Relaxed surfaces of PtRe2W6C7 (P-3m1)

Miller indices refer to the conventional cell with roughly a = 2.9 Å, c = 48.4 Å. A slab's termination, or an adsorbate's site, needn't be the most stable one. Unless it was free, the lattice is the bulk crystal's, which may come from another functional.

A (0001) slab (14 C, 2 Pt, 4 Re and 12 W atoms), relaxed in r2SCAN:
32
Lattice="2.8954 0 0 -1.4477 2.5075 0 0 0 60.68" pbc="T T F"
Pt 1.448 0.836 7.355
Re 0 1.672 9.467
C 1.448 0.836 10.784
W 0 1.672 12.257
C 1.448 0.836 13.657
W 0 1.672 15.098
C 1.448 0.836 16.507
W 0 1.672 17.936
C 1.448 0.836 19.354
W 0 1.672 20.773
C 1.448 0.836 22.201
W 0 1.672 23.613
C 1.448 0.836 25.051
W 0 1.672 26.457
C 1.448 0.836 27.915
Re 0 1.672 29.264
Re 1.448 0.836 31.416
C 0 1.672 32.765
W 1.448 0.836 34.223
C 0 1.672 35.629
W 1.448 0.836 37.067
C 0 1.672 38.479
W 1.448 0.836 39.907
C 0 1.672 41.326
W 1.448 0.836 42.744
C 0 1.672 44.172
W 1.448 0.836 45.582
C 0 1.672 47.023
W 1.448 0.836 48.423
C 0 1.672 49.896
Re 1.448 0.836 51.213
Pt 0 1.672 53.324

A (0001) slab with Pt2 beyond the crystal's formula (14 C, 4 Pt, 4 Re and 12 W atoms), relaxed in r2SCAN:
34
Lattice="2.8954 0 0 -1.4477 2.5075 0 0 0 65.351" pbc="T T F"
Pt 0 1.672 7.502
Pt 1.448 0.836 9.747
Re 0 1.672 11.808
C 1.448 0.836 13.128
W 0 1.672 14.594
C 1.448 0.836 15.992
W 0 1.672 17.435
C 1.448 0.836 18.843
W 0 1.672 20.272
C 1.448 0.836 21.69
W 0 1.672 23.11
C 1.448 0.836 24.537
W 0 1.672 25.949
C 1.448 0.836 27.387
W 0 1.672 28.793
C 1.448 0.836 30.25
Re 0 1.672 31.599
Re 1.448 0.836 33.752
C 0 1.672 35.101
W 1.448 0.836 36.558
C 0 1.672 37.964
W 1.448 0.836 39.402
C 0 1.672 40.814
W 1.448 0.836 42.241
C 0 1.672 43.661
W 1.448 0.836 45.079
C 0 1.672 46.508
W 1.448 0.836 47.916
C 0 1.672 49.359
W 1.448 0.836 50.757
C 0 1.672 52.223
Re 1.448 0.836 53.543
Pt 0 1.672 55.604
Pt 1.448 0.836 57.849
